Relaxed surfaces of Ni5Fe7 (P4/mmm)

Miller indices refer to the conventional cell with roughly a = 2.5 Å, c = 21.6 Å. A slab's termination, or an adsorbate's site, needn't be the most stable one. Unless it was free, the lattice is the bulk crystal's, which may come from another functional.

A (106) slab (42 Fe and 30 Ni atoms, net moment 142.4 μB), relaxed in r2SCAN:
72
Lattice="2.5082 0 0 0 26.277 0 0 0 24.5158" pbc="T T F"
Fe 1.254 3.828 7.085
Fe 0 6.108 7.11
Fe 0 10.467 7.065
Fe 0 14.79 7.095
Fe 1.254 17.072 7.129
Fe 1.254 21.418 7.091
Fe 1.254 25.781 7.059
Ni 0 1.657 7.179
Ni 1.254 8.27 7.172
Ni 1.254 12.617 7.184
Ni 0 19.23 7.199
Ni 0 23.576 7.157
Ni 1.254 10.956 9.112
Ni 0 21.944 9.135
Ni 0 26.273 9.108
Fe 1.254 2.176 9.183
Fe 0 4.47 9.205
Ni 1.254 6.628 9.151
Fe 0 8.805 9.182
Fe 0 13.139 9.189
Fe 1.254 15.442 9.221
Ni 0 17.602 9.171
Fe 1.254 19.786 9.206
Fe 1.254 24.12 9.168
Fe 1.254 0.734 11.19
Ni 1.254 5.195 11.226
Fe 0 7.361 11.245
Ni 1.254 9.532 11.195
Fe 0 11.701 11.194
Ni 0 16.165 11.242
Ni 0 20.511 11.225
Fe 1.254 22.675 11.227
Ni 0 24.844 11.186
Fe 0 3.031 11.31
Fe 1.254 14.001 11.318
Fe 1.254 18.328 11.255
Fe 0 10.318 13.205
Fe 1.254 25.625 13.197
Fe 0 1.648 13.322
Ni 1.254 3.817 13.321
Fe 0 5.988 13.271
Ni 1.254 8.154 13.289
Fe 1.254 12.615 13.325
Ni 0 14.782 13.329
Fe 1.254 16.951 13.288
Ni 0 19.115 13.291
Fe 1.254 21.298 13.261
Ni 0 23.461 13.274
Fe 0 0.21 15.326
Fe 0 4.544 15.334
Fe 0 8.879 15.31
Fe 1.254 11.173 15.333
Fe 1.254 15.506 15.348
Fe 1.254 19.84 15.309
Ni 0 22.024 15.345
Fe 1.254 24.184 15.295
Ni 1.254 2.393 15.403
Ni 1.254 6.721 15.365
Ni 0 13.353 15.408
Ni 0 17.682 15.381
Ni 1.254 0.732 17.331
Ni 1.254 5.079 17.344
Ni 0 11.692 17.337
Ni 0 20.396 17.316
Fe 0 7.241 17.405
Fe 1.254 9.521 17.431
Ni 0 16.05 17.358
Fe 1.254 18.208 17.424
Fe 1.254 22.554 17.387
Fe 0 24.836 17.42
Fe 0 2.882 17.451
Fe 1.254 13.845 17.457

A (110) slab (42 Fe and 30 Ni atoms, net moment 142.9 μB), relaxed in r2SCAN:
72
Lattice="3.5471 0 0 0 21.5409 0 0 0 23.0077" pbc="T T F"
Fe 1.774 1.769 7.038
Fe 1.774 19.772 7.038
Ni 0 0 7.134
Ni 0 3.544 7.138
Fe 1.774 5.328 7.087
Fe 0 7.193 7.088
Ni 1.774 8.971 7.143
Fe 0 10.77 7.082
Ni 1.774 12.57 7.143
Fe 0 14.348 7.088
Fe 1.774 16.213 7.087
Ni 0 17.996 7.138
Ni 1.774 0 8.829
Fe 0 1.767 8.836
Ni 1.774 3.529 8.835
Ni 0 8.991 8.838
Fe 1.774 10.77 8.833
Ni 0 12.55 8.838
Ni 1.774 18.012 8.835
Fe 0 19.774 8.836
Fe 0 5.302 8.865
Fe 1.774 7.221 8.87
Fe 1.774 14.32 8.87
Fe 0 16.239 8.865
Ni 0 0 10.617
Fe 1.774 1.764 10.609
Ni 0 3.521 10.619
Fe 1.774 5.292 10.629
Fe 0 7.235 10.633
Ni 1.774 9.009 10.618
Fe 0 10.77 10.605
Ni 1.774 12.532 10.618
Fe 0 14.306 10.633
Fe 1.774 16.249 10.629
Ni 0 18.02 10.619
Fe 1.774 19.777 10.609
Ni 1.774 0 12.391
Fe 0 1.764 12.399
Ni 1.774 3.521 12.389
Fe 0 5.292 12.378
Fe 1.774 7.235 12.374
Ni 0 9.009 12.389
Fe 1.774 10.77 12.403
Ni 0 12.532 12.389
Fe 1.774 14.306 12.374
Fe 0 16.249 12.378
Ni 1.774 18.02 12.389
Fe 0 19.777 12.399
Fe 1.774 5.302 14.142
Fe 0 7.221 14.137
Fe 0 14.32 14.137
Fe 1.774 16.239 14.142
Ni 0 0 14.179
Fe 1.774 1.767 14.172
Ni 0 3.529 14.172
Ni 1.774 8.991 14.169
Fe 0 10.77 14.175
Ni 1.774 12.55 14.169
Ni 0 18.012 14.172
Fe 1.774 19.774 14.172
Ni 1.774 0 15.874
Ni 1.774 3.544 15.87
Fe 0 5.328 15.92
Fe 1.774 7.193 15.919
Ni 0 8.971 15.864
Fe 1.774 10.77 15.925
Ni 0 12.57 15.864
Fe 1.774 14.348 15.919
Fe 0 16.213 15.92
Ni 1.774 17.996 15.87
Fe 0 1.769 15.969
Fe 0 19.772 15.969

A (001) slab (7 Fe and 5 Ni atoms, net moment 23.4 μB), relaxed in r2SCAN with the first 6 atoms held:
12
Lattice="2.5082 0 0 0 2.5082 0 0 0 33.9089" pbc="T T F"
Fe 1.254 1.254 12.538
Ni 0 0 14.302
Fe 1.254 1.254 16.069
Ni 0 0 17.84
Fe 1.254 1.254 19.612
Ni 0 0 21.379
Fe 0 0 7.086
Ni 1.254 1.254 8.831
Fe 0 0 10.602
Fe 1.254 1.254 23.143
Fe 0 0 25.09
Ni 1.254 1.254 26.772

A (107) slab (42 Fe and 30 Ni atoms, net moment 142.9 μB), relaxed in r2SCAN with the first 27 atoms held:
72
Lattice="2.5082 0 0 0 27.7896 0 0 0 25.6634" pbc="T T F"
Fe 0 0.855 10.817
Ni 1.254 3.014 10.958
Fe 0 5.179 11.106
Ni 1.254 7.345 11.253
Fe 0 9.504 11.395
Fe 1.254 11.795 11.644
Ni 0 13.954 11.786
Fe 1.254 16.116 11.931
Ni 0 18.282 12.078
Fe 1.254 20.447 12.225
Ni 0 22.61 12.37
Fe 1.254 24.769 12.511
Fe 0 27.06 12.761
Ni 1.254 1.429 12.903
Fe 0 3.595 13.05
Ni 1.254 5.761 13.197
Fe 0 7.919 13.339
Fe 1.254 10.21 13.589
Ni 0 12.369 13.73
Fe 1.254 14.532 13.875
Ni 0 16.697 14.022
Fe 1.254 18.863 14.169
Ni 0 21.025 14.314
Fe 1.254 23.184 14.456
Fe 0 25.475 14.705
Ni 1.254 27.634 14.847
Fe 0 2.01 14.994
Ni 1.254 6.567 7.169
Fe 0 8.678 7.217
Ni 1.254 10.8 7.462
Fe 0 12.954 7.492
Fe 1.254 15.182 7.731
Ni 0 17.317 7.961
Fe 1.254 19.5 8.013
Ni 0 21.637 8.244
Fe 1.254 23.828 8.306
Fe 1.254 0.328 8.612
Ni 0 25.956 8.563
Fe 0 2.52 8.877
Ni 1.254 4.65 9.007
Fe 0 6.834 9.165
Ni 1.254 8.986 9.302
Fe 0 11.144 9.481
Fe 1.254 13.416 9.687
Ni 0 15.555 9.814
Fe 1.254 17.726 10.004
Ni 0 19.874 10.094
Fe 1.254 22.039 10.293
Ni 0 24.186 10.39
Fe 1.254 26.358 10.593
Ni 1.254 4.187 15.166
Fe 0 6.341 15.287
Fe 1.254 8.623 15.498
Ni 0 10.789 15.721
Fe 1.254 12.928 15.796
Ni 0 15.095 16.021
Fe 1.254 17.248 16.076
Ni 0 19.425 16.329
Fe 1.254 21.549 16.344
Fe 0 23.816 16.711
Ni 1.254 25.97 16.741
Fe 0 0.296 16.935
Ni 1.254 2.478 17.042
Fe 0 4.612 17.239
Fe 1.254 6.817 17.481
Ni 0 8.965 17.529
Fe 1.254 11.078 17.811
Ni 0 13.244 17.843
Fe 1.254 15.348 18.113
Ni 0 17.483 18.115
Fe 1.254 19.577 18.414
Fe 0 21.785 18.404

A (105) slab (35 Fe and 25 Ni atoms, net moment 119 μB), relaxed in r2SCAN with the first 22 atoms held:
60
Lattice="2.5082 0 0 0 24.9255 0 0 0 24.7811" pbc="T T F"
Ni 0 18.616 10.514
Fe 1.254 16.454 10.706
Ni 0 14.296 10.901
Fe 1.254 12.141 11.097
Fe 0 9.839 11.208
Ni 1.254 7.684 11.405
Fe 0 5.522 11.597
Ni 1.254 3.36 11.79
Fe 0 1.205 11.986
Fe 1.254 23.829 12.097
Ni 0 21.674 12.294
Fe 1.254 19.516 12.489
Ni 0 17.354 12.681
Fe 1.254 15.192 12.874
Ni 0 13.034 13.068
Fe 1.254 10.879 13.265
Fe 0 8.577 13.376
Ni 1.254 6.422 13.573
Fe 0 4.26 13.765
Ni 1.254 2.098 13.957
Fe 0 24.869 14.154
Fe 1.254 22.567 14.265
Ni 1.254 10.214 7.149
Fe 0 8.099 7.306
Ni 1.254 5.938 7.508
Fe 0 3.796 7.644
Fe 1.254 1.574 7.746
Ni 0 24.351 8.018
Fe 1.254 22.204 8.108
Ni 0 20.025 8.389
Fe 1.254 17.871 8.522
Ni 0 15.677 8.77
Fe 1.254 13.504 8.906
Fe 0 11.205 8.99
Ni 1.254 8.999 9.24
Fe 0 6.789 9.457
Ni 1.254 4.597 9.612
Fe 0 2.44 9.83
Fe 1.254 0.15 9.964
Ni 0 22.903 10.1
Fe 1.254 20.768 10.347
Ni 0 20.436 14.482
Fe 1.254 18.277 14.63
Ni 0 16.136 14.873
Fe 1.254 13.967 15.013
Ni 0 11.822 15.251
Fe 1.254 9.63 15.401
Fe 0 7.304 15.514
Ni 1.254 5.051 15.775
Fe 0 2.881 15.957
Ni 1.254 0.714 16.082
Fe 0 23.461 16.347
Fe 1.254 21.204 16.461
Ni 0 19.046 16.588
Fe 1.254 16.88 16.851
Ni 0 14.738 16.976
Fe 1.254 12.576 17.234
Ni 0 10.458 17.336
Fe 0 6.149 17.576
Fe 1.254 8.332 17.582

A (108) slab (42 Fe and 30 Ni atoms, net moment 143 μB), relaxed in r2SCAN with the first 28 atoms held:
72
Lattice="2.5082 0 0 0 29.4385 0 0 0 24.8677" pbc="T T F"
Ni 1.254 11.742 10.457
Fe 1.254 26.461 10.456
Fe 0 13.887 10.741
Ni 0 28.609 10.743
Fe 1.254 1.315 11.027
Fe 1.254 16.156 11.141
Fe 0 3.585 11.428
Ni 0 18.301 11.425
Ni 1.254 5.73 11.712
Fe 1.254 20.449 11.712
Fe 0 7.881 12.002
Ni 0 22.6 12.002
Ni 1.254 10.032 12.292
Fe 1.254 24.751 12.292
Fe 0 12.177 12.576
Ni 0 26.899 12.579
Fe 1.254 29.044 12.863
Fe 1.254 14.447 12.976
Fe 0 1.875 13.263
Ni 0 16.592 13.26
Ni 1.254 4.02 13.547
Fe 1.254 18.74 13.547
Fe 0 6.171 13.837
Ni 0 20.891 13.837
Ni 1.254 8.323 14.127
Fe 1.254 23.042 14.127
Fe 0 10.468 14.411
Ni 0 25.19 14.414
Ni 0 3.025 7.207
Fe 0 17.74 7.273
Fe 1.254 5.092 7.384
Fe 1.254 19.925 7.43
Fe 0 7.238 7.745
Ni 0 21.987 7.846
Fe 1.254 24.104 8.014
Ni 1.254 9.322 8.115
Fe 0 11.46 8.342
Ni 0 26.173 8.382
Fe 1.254 28.31 8.628
Ni 1.254 13.537 8.678
Ni 0 0.955 8.922
Fe 0 15.668 8.853
Fe 1.254 3.091 9.206
Fe 1.254 17.894 9.359
Ni 0 20.011 9.526
Fe 0 5.343 9.604
Ni 1.254 7.453 9.842
Fe 1.254 22.165 9.908
Ni 0 24.306 10.121
Fe 0 9.596 10.196
Fe 1.254 27.342 14.7
Fe 1.254 12.731 14.784
Fe 0 0.146 15.069
Ni 0 14.881 15.135
Ni 1.254 2.284 15.387
Fe 1.254 17.017 15.351
Fe 0 4.414 15.662
Ni 0 19.186 15.67
Ni 1.254 6.575 15.97
Fe 1.254 21.316 16.013
Fe 0 8.681 16.238
Ni 0 23.455 16.213
Fe 1.254 25.559 16.521
Fe 1.254 10.835 16.652
Ni 0 12.976 16.836
Fe 0 27.704 16.953
Ni 1.254 0.393 17.114
Fe 1.254 15.066 17.24
Ni 0 17.217 17.405
Fe 0 2.485 17.489
Ni 1.254 4.592 17.673
Fe 1.254 19.314 17.701

A (104) slab (35 Fe and 25 Ni atoms, net moment 119.2 μB), relaxed in r2SCAN:
60
Lattice="2.5082 0 0 0 23.7627 0 0 0 25.5785" pbc="T T F"
Fe 1.254 4.349 7.243
Ni 0 2.216 7.55
Fe 0 14.08 7.592
Fe 1.254 0.123 7.843
Ni 1.254 11.945 7.903
Fe 0 9.85 8.219
Ni 0 21.776 8.309
Ni 1.254 7.723 8.624
Fe 1.254 19.656 8.617
Fe 0 5.622 8.979
Ni 0 17.506 8.995
Fe 1.254 15.386 9.31
Fe 1.254 3.269 9.389
Ni 0 1.077 9.746
Fe 0 13.016 9.731
Ni 1.254 10.833 10.109
Fe 1.254 22.724 10.196
Fe 0 8.694 10.52
Ni 0 20.579 10.527
Ni 1.254 6.552 10.886
Fe 1.254 18.442 10.897
Ni 0 16.297 11.23
Fe 0 4.455 11.309
Fe 1.254 2.172 11.629
Fe 1.254 14.2 11.649
Fe 0 11.917 11.983
Ni 0 0.052 12.058
Ni 1.254 9.788 12.397
Fe 1.254 21.671 12.442
Fe 0 7.646 12.789
Ni 0 19.527 12.789
Fe 1.254 17.383 13.136
Ni 1.254 5.503 13.182
Ni 0 15.239 13.52
Fe 0 3.374 13.595
Fe 1.254 1.091 13.93
Fe 1.254 13.119 13.95
Fe 0 10.836 14.27
Ni 0 22.757 14.348
Ni 1.254 8.739 14.692
Fe 1.254 20.612 14.681
Fe 0 6.597 15.059
Ni 0 18.474 15.052
Fe 1.254 16.33 15.383
Ni 1.254 4.458 15.47
Fe 0 2.275 15.847
Ni 0 14.214 15.832
Fe 1.254 12.022 16.19
Fe 1.254 23.668 16.268
Fe 0 9.669 16.599
Ni 0 21.548 16.583
Ni 1.254 7.568 16.955
Fe 1.254 19.398 16.961
Ni 0 17.278 17.269
Fe 0 5.441 17.36
Ni 1.254 3.346 17.675
Fe 1.254 15.168 17.736
Fe 0 1.211 17.987
Ni 0 13.075 18.028
Fe 1.254 10.942 18.335

A (108) slab (42 Fe and 30 Ni atoms, net moment 142.9 μB), relaxed in r2SCAN with the first 28 atoms held:
72
Lattice="2.5082 0 0 0 29.4385 0 0 0 24.8676" pbc="T T F"
Fe 0 12.177 10.454
Ni 0 26.899 10.456
Fe 1.254 29.044 10.741
Fe 1.254 14.447 10.854
Fe 0 1.875 11.141
Ni 0 16.592 11.138
Ni 1.254 4.02 11.425
Fe 1.254 18.74 11.425
Fe 0 6.171 11.715
Ni 0 20.891 11.715
Ni 1.254 8.323 12.005
Fe 1.254 23.042 12.005
Fe 0 10.468 12.289
Ni 0 25.19 12.292
Fe 1.254 27.335 12.576
Fe 1.254 12.737 12.689
Fe 0 0.166 12.976
Ni 0 14.882 12.973
Ni 1.254 2.31 13.26
Fe 1.254 17.03 13.26
Fe 0 4.462 13.55
Ni 0 19.181 13.55
Ni 1.254 6.613 13.84
Fe 1.254 21.332 13.84
Fe 0 8.758 14.124
Ni 0 23.48 14.127
Fe 1.254 25.625 14.411
Fe 1.254 11.028 14.525
Fe 1.254 3.454 7.28
Fe 1.254 18.098 7.281
Fe 0 5.642 7.434
Ni 0 20.196 7.563
Fe 1.254 22.336 7.739
Ni 1.254 7.71 7.846
Fe 0 9.838 8.018
Ni 0 24.43 8.107
Fe 1.254 26.585 8.347
Ni 1.254 11.902 8.404
Fe 0 14.017 8.561
Ni 0 28.676 8.675
Fe 1.254 1.377 8.856
Fe 1.254 16.132 8.985
Ni 0 18.282 9.309
Fe 0 3.612 9.357
Ni 1.254 5.73 9.525
Fe 1.254 20.45 9.62
Ni 0 22.592 9.844
Fe 0 7.881 9.911
Ni 1.254 10.02 10.126
Fe 1.254 24.741 10.191
Ni 0 13.181 14.849
Fe 0 27.893 14.787
Ni 1.254 0.605 15.133
Fe 1.254 15.306 15.076
Fe 0 2.743 15.356
Ni 0 17.444 15.395
Ni 1.254 4.916 15.669
Fe 1.254 19.588 15.67
Fe 0 7.068 16
Ni 0 21.738 15.966
Fe 1.254 23.845 16.24
Fe 1.254 9.196 16.408
Ni 0 11.326 16.579
Fe 0 26.005 16.652
Ni 1.254 28.151 16.84
Fe 1.254 13.407 16.962
Ni 0 15.564 17.14
Fe 0 0.808 17.238
Ni 1.254 2.964 17.41
Fe 1.254 17.664 17.496
Fe 0 5.068 17.695
Ni 0 19.757 17.688

A (108) slab (42 Fe and 30 Ni atoms, net moment 143.7 μB), relaxed in r2SCAN:
72
Lattice="2.5082 0 0 0 29.4385 0 0 0 25.0383" pbc="T T F"
Fe 1.254 11.348 7.143
Ni 0 13.445 7.464
Fe 0 28.208 7.481
Fe 1.254 15.588 7.665
Ni 1.254 0.863 7.81
Fe 0 2.993 7.943
Ni 0 17.678 8.075
Ni 1.254 5.077 8.286
Fe 0 7.204 8.329
Fe 1.254 19.832 8.258
Ni 0 21.927 8.591
Fe 1.254 24.061 8.636
Fe 1.254 9.34 8.772
Fe 0 26.204 9.075
Ni 0 11.491 9.18
Fe 1.254 13.651 9.52
Ni 1.254 28.358 9.517
Ni 0 15.797 9.778
Fe 0 1.074 9.877
Ni 1.254 3.219 10.059
Fe 1.254 17.939 10.16
Fe 0 5.383 10.318
Ni 0 20.082 10.371
Fe 1.254 7.633 10.596
Fe 1.254 22.248 10.622
Ni 0 9.753 10.947
Fe 0 24.501 10.898
Fe 1.254 11.893 11.321
Ni 1.254 26.623 11.254
Ni 0 14.059 11.611
Fe 0 28.781 11.666
Ni 1.254 1.516 11.987
Fe 1.254 16.208 11.952
Fe 0 3.63 12.198
Ni 0 18.375 12.285
Fe 1.254 5.904 12.534
Fe 1.254 20.491 12.505
Ni 0 8.021 12.753
Fe 0 22.765 12.84
Fe 1.254 10.187 13.086
Ni 1.254 24.879 13.051
Ni 0 12.337 13.427
Fe 0 27.053 13.372
Fe 1.254 14.502 13.718
Ni 1.254 29.211 13.785
Fe 0 1.894 14.14
Ni 0 16.642 14.091
Fe 1.254 4.147 14.417
Fe 1.254 18.762 14.443
Ni 0 6.313 14.667
Fe 0 21.012 14.721
Fe 1.254 8.456 14.878
Ni 1.254 23.176 14.979
Fe 0 25.321 15.162
Ni 0 10.598 15.261
Fe 1.254 12.744 15.518
Ni 1.254 27.476 15.521
Ni 0 14.904 15.859
Fe 0 0.192 15.963
Fe 1.254 17.055 16.266
Fe 1.254 2.335 16.403
Ni 0 4.469 16.448
Fe 0 19.191 16.709
Fe 1.254 6.564 16.78
Ni 1.254 21.319 16.752
Ni 0 8.717 16.963
Fe 0 23.402 17.095
Ni 1.254 25.532 17.228
Fe 1.254 10.808 17.374
Ni 0 12.951 17.575
Fe 0 27.626 17.557
Fe 1.254 15.048 17.895

A (104) slab (35 Fe and 25 Ni atoms, net moment 119.3 μB), relaxed in r2SCAN:
60
Lattice="2.5082 0 0 0 23.7627 0 0 0 25.438" pbc="T T F"
Fe 1.254 14.106 7.209
Fe 0 11.925 7.405
Ni 0 0.058 7.486
Ni 1.254 9.812 7.815
Fe 1.254 21.735 7.845
Fe 0 7.717 8.112
Ni 0 19.597 8.212
Fe 1.254 17.469 8.494
Ni 1.254 5.605 8.597
Fe 0 3.458 8.892
Ni 0 15.367 8.909
Fe 1.254 1.2 9.227
Fe 1.254 13.158 9.369
Fe 0 10.838 9.657
Ni 0 22.814 9.696
Ni 1.254 8.652 10.016
Fe 1.254 20.626 10.081
Ni 0 18.448 10.411
Fe 0 6.554 10.482
Ni 1.254 4.406 10.809
Fe 1.254 16.337 10.846
Fe 0 2.303 11.23
Ni 0 14.233 11.229
Fe 1.254 0.053 11.597
Fe 1.254 12.086 11.577
Fe 0 9.789 11.883
Ni 0 21.693 11.957
Ni 1.254 7.674 12.339
Fe 1.254 19.544 12.302
Fe 0 5.528 12.719
Ni 0 17.409 12.719
Ni 1.254 3.381 13.099
Fe 1.254 15.274 13.136
Ni 0 13.125 13.481
Fe 0 1.266 13.555
Fe 1.254 11.002 13.841
Fe 1.254 22.732 13.861
Fe 0 8.752 14.208
Ni 0 20.585 14.209
Ni 1.254 6.649 14.629
Fe 1.254 18.481 14.592
Fe 0 4.501 14.956
Ni 0 16.37 15.027
Ni 1.254 2.403 15.422
Fe 1.254 14.192 15.357
Ni 0 12.004 15.742
Fe 0 0.217 15.781
Fe 1.254 21.66 16.07
Fe 1.254 9.855 16.211
Fe 0 7.597 16.546
Ni 0 19.451 16.529
Ni 1.254 5.451 16.841
Fe 1.254 17.349 16.944
Ni 0 15.22 17.226
Fe 0 3.339 17.326
Ni 1.254 1.243 17.623
Fe 1.254 13.083 17.593
Ni 0 10.997 17.952
Fe 0 22.893 18.033
Fe 1.254 20.712 18.229

A (104) slab (35 Fe and 25 Ni atoms, net moment 119 μB), relaxed in r2SCAN with the first 24 atoms held:
60
Lattice="2.5082 0 0 0 23.7627 0 0 0 25.1878" pbc="T T F"
Fe 0 8.704 10.516
Ni 0 20.586 10.516
Ni 1.254 6.569 10.904
Fe 1.254 18.451 10.905
Fe 0 4.441 11.297
Ni 0 16.319 11.295
Fe 1.254 2.159 11.617
Fe 1.254 14.191 11.688
Ni 0 0.031 12.01
Fe 0 11.909 12.008
Ni 1.254 9.781 12.401
Fe 1.254 21.662 12.4
Fe 0 7.646 12.789
Ni 0 19.527 12.789
Ni 1.254 5.51 13.178
Fe 1.254 17.392 13.178
Fe 0 3.382 13.57
Ni 0 15.26 13.569
Fe 1.254 1.1 13.891
Fe 1.254 13.132 13.961
Fe 0 10.85 14.282
Ni 0 22.735 14.283
Ni 1.254 8.722 14.674
Fe 1.254 20.603 14.674
Fe 1.254 4.351 7.251
Fe 1.254 16.225 7.279
Ni 0 2.208 7.534
Fe 0 14.051 7.474
Fe 1.254 0.103 7.829
Ni 1.254 11.959 7.911
Fe 0 9.861 8.213
Ni 0 21.736 8.279
Ni 1.254 7.725 8.628
Fe 1.254 19.6 8.598
Fe 0 5.62 8.996
Ni 0 17.476 8.98
Fe 1.254 3.256 9.379
Fe 1.254 15.269 9.44
Ni 0 1.072 9.724
Fe 0 12.97 9.759
Ni 1.254 10.815 10.117
Fe 1.254 22.715 10.151
Fe 0 6.59 15.031
Ni 0 18.482 15.08
Fe 1.254 16.32 15.427
Ni 1.254 4.471 15.465
Fe 0 2.286 15.811
Ni 0 14.146 15.847
Fe 1.254 23.678 16.194
Fe 1.254 11.975 16.287
Fe 0 9.707 16.587
Ni 0 21.571 16.557
Ni 1.254 7.563 16.904
Fe 1.254 19.438 16.977
Ni 0 17.326 17.296
Fe 0 5.439 17.358
Ni 1.254 3.336 17.655
Fe 1.254 15.2 17.7
Fe 0 1.192 17.935
Ni 0 13.11 18.039

A (109) slab (42 Fe and 30 Ni atoms, net moment 142.9 μB), relaxed in r2SCAN with the first 30 atoms held:
72
Lattice="2.5082 0 0 0 31.2021 0 0 0 24.1937" pbc="T T F"
Fe 1.254 27.889 10.12
Ni 1.254 7.12 10.154
Fe 1.254 17.562 10.197
Ni 0 30.016 10.533
Fe 0 9.25 10.57
Ni 0 19.686 10.607
Fe 1.254 0.939 10.943
Ni 1.254 11.381 10.986
Fe 1.254 21.814 11.02
Fe 0 13.505 11.396
Ni 0 23.944 11.436
Fe 0 3.181 11.476
Ni 1.254 5.305 11.886
Fe 1.254 15.747 11.929
Fe 1.254 26.074 11.852
Fe 0 7.436 12.302
Ni 0 17.872 12.339
Ni 0 28.202 12.265
Ni 1.254 9.566 12.718
Fe 1.254 30.326 12.674
Fe 1.254 19.999 12.752
Fe 0 11.69 13.128
Fe 0 1.366 13.207
Ni 0 22.129 13.167
Ni 1.254 3.49 13.617
Fe 1.254 24.26 13.583
Fe 1.254 13.933 13.661
Fe 0 5.621 14.033
Ni 0 26.387 13.996
Ni 0 16.057 14.07
Ni 0 2.76 7.212
Fe 0 13.164 7.219
Ni 0 23.547 7.269
Fe 1.254 4.816 7.503
Fe 1.254 25.624 7.577
Ni 1.254 15.229 7.657
Fe 0 17.338 7.933
Fe 0 6.912 8.03
Ni 0 27.691 8.033
Fe 1.254 29.809 8.395
Ni 1.254 8.975 8.461
Fe 1.254 19.451 8.477
Ni 0 0.665 8.81
Fe 0 11.086 8.79
Ni 0 21.526 8.87
Fe 1.254 2.784 9.224
Ni 1.254 13.178 9.263
Fe 1.254 23.649 9.299
Fe 0 15.327 9.702
Ni 0 25.766 9.693
Fe 0 5.009 9.763
Fe 1.254 28.496 14.388
Ni 1.254 7.762 14.493
Fe 1.254 18.197 14.452
Fe 0 9.878 14.822
Ni 0 20.344 14.896
Fe 0 30.718 14.928
Ni 1.254 1.632 15.337
Fe 1.254 12.077 15.434
Fe 1.254 22.444 15.362
Fe 0 3.685 15.749
Ni 0 14.189 15.748
Ni 0 24.546 15.691
Ni 1.254 5.794 16.121
Fe 1.254 26.606 16.126
Fe 1.254 16.239 16.203
Ni 0 18.353 16.53
Fe 0 7.849 16.595
Fe 0 28.696 16.656
Fe 1.254 9.997 16.939
Fe 1.254 20.422 16.936
Ni 1.254 30.75 16.942

A (101) slab (35 Fe and 25 Ni atoms, net moment 119.4 μB), relaxed in r2SCAN with the first 22 atoms held:
60
Lattice="2.5082 0 0 0 21.6864 0 0 0 26.3917" pbc="T T F"
Fe 1.254 1.324 11.012
Fe 0 13.919 11.216
Fe 1.254 4.831 11.42
Ni 0 17.591 11.643
Ni 1.254 8.503 11.848
Ni 0 21.106 12.053
Ni 1.254 12.023 12.258
Ni 0 2.935 12.462
Fe 1.254 15.695 12.685
Fe 0 6.607 12.89
Fe 1.254 19.202 13.093
Fe 0 10.118 13.298
Fe 1.254 1.034 13.503
Fe 0 13.629 13.707
Fe 1.254 4.541 13.912
Ni 0 17.301 14.135
Ni 1.254 8.213 14.339
Ni 0 20.816 14.544
Ni 1.254 11.733 14.749
Ni 0 2.645 14.953
Fe 1.254 15.405 15.176
Fe 0 6.317 15.381
Ni 0 21.671 7.148
Ni 1.254 12.576 7.353
Ni 0 3.483 7.543
Fe 1.254 16.194 7.852
Fe 0 7.124 8.049
Fe 1.254 19.79 8.12
Fe 0 10.697 8.324
Fe 1.254 1.61 8.468
Fe 0 14.166 8.701
Fe 1.254 5.086 8.876
Ni 0 17.901 9.098
Ni 1.254 8.81 9.306
Ni 0 21.401 9.563
Ni 1.254 12.3 9.772
Ni 0 3.216 9.965
Fe 1.254 15.983 10.209
Fe 0 6.887 10.407
Fe 1.254 19.485 10.615
Fe 0 10.396 10.823
Fe 1.254 18.919 15.572
Fe 0 9.845 15.774
Fe 1.254 0.74 16.005
Fe 0 13.343 16.183
Fe 1.254 4.268 16.383
Ni 0 17.019 16.623
Ni 1.254 7.945 16.822
Ni 0 20.49 17.087
Ni 1.254 11.43 17.294
Ni 0 2.372 17.495
Fe 1.254 15.154 17.694
Fe 0 6.087 17.893
Fe 1.254 18.614 18.08
Fe 0 9.544 18.275
Fe 1.254 0.46 18.361
Fe 0 13.128 18.543
Fe 1.254 4.072 18.746
Ni 0 16.737 19.047
Ni 1.254 7.67 19.247
